Y2Mn3CoGa4 (P-4m2)

This crystal was modelled from Y2Mn3FeSi4 (P-4m2; itself a constructed crystal) by replacing Fe by Co, then replacing Si by Ga.

r2SCAN: meta-GGA DFT (VASP), gave the structure
PBEsol: plane-wave DFT (VASP), relaxed for itself
PET-OMat-S: machine-learned potential, relaxed for itself

Computing times, on virtual CPUs of a shared Intel Xeon server
Method | k-points | One run
r2SCAN (VASP) | 9×9×3 | not given
PBEsol (VASP) | 9×9×3 | not given
PET-OMat-S | n/a | under 1 s on 1 CPU
PBEsol+DMFT (w2dynamics) | 10×10×4 | 11 min on 16 CPUs
One run is the wall time to compute the 10-atom cell from scratch, at fixed geometry with those k-points, plus any analysis of its bands, orbitals and charges, which differs between methods. DMFT's k-points and times are for primitive cells, which can have fewer atoms, and one run covers its bands and all the iterations of its loop.

r2SCAN tends to overstate a metal's moments. The formation energy's elemental references include antiferromagnetic fcc Mn. The density of states is a broadened average over interpolated bands, and can be 20% or more from the value at the Fermi level itself. Bulk Y2Mn3CoGa4 was computed with parallel spins. At its relaxed geometry under PBEsol, one antiparallel start ends about 30 meV per magnetic atom lower, so the moment, gap and stability given are not the ground state's. That test may not hold for r2SCAN, which finds much larger moments.

The crystal is tetragonal, P-4m2 (No. 115), with a = 4.000 Å, c = 11.206 Å. Its sites are Ga 2g (1/2, 0, 0.3671), 2g (1/2, 0, 0.1440); Mn 1a (0, 0, 0), 1b (1/2, 1/2, 0), 1c (1/2, 1/2, 1/2); Co 1d (0, 0, 1/2); Y 2g (0, 1/2, 0.2562).

Formation energy (eV/atom): r2SCAN gives −0.433, PBEsol gives −0.317, PET-OMat-S gives −0.330
Spin moment per atom (μB): r2SCAN gives 1.18, PBEsol gives 0.74
Volume per atom (Å³): r2SCAN gives 17.93, PBEsol gives 16.34, PET-OMat-S gives 17.02
Bulk modulus (GPa): PET-OMat-S gives 89
Density of states at E_F (states/eV per atom): r2SCAN gives 0.58, PBEsol gives 0.80

It has no band gap in r2SCAN. Dynamical mean-field theory (PBEsol+DMFT in w2dynamics; U = 7.3 eV and J = 0.88 eV on Co d; U = 6 eV and J = 0.76 eV on Mn d) describes the paramagnet at 600 K. Such results depend on U and J. The paramagnet is a bad metal, in which d electrons of Mn scatter too strongly to form quasiparticles, so it has no mass enhancement. It has unscreened d moments of up to 3.4 μB.

At 0 K, PET-OMat-S finds no imaginary vibration in a supercell of 40 atoms.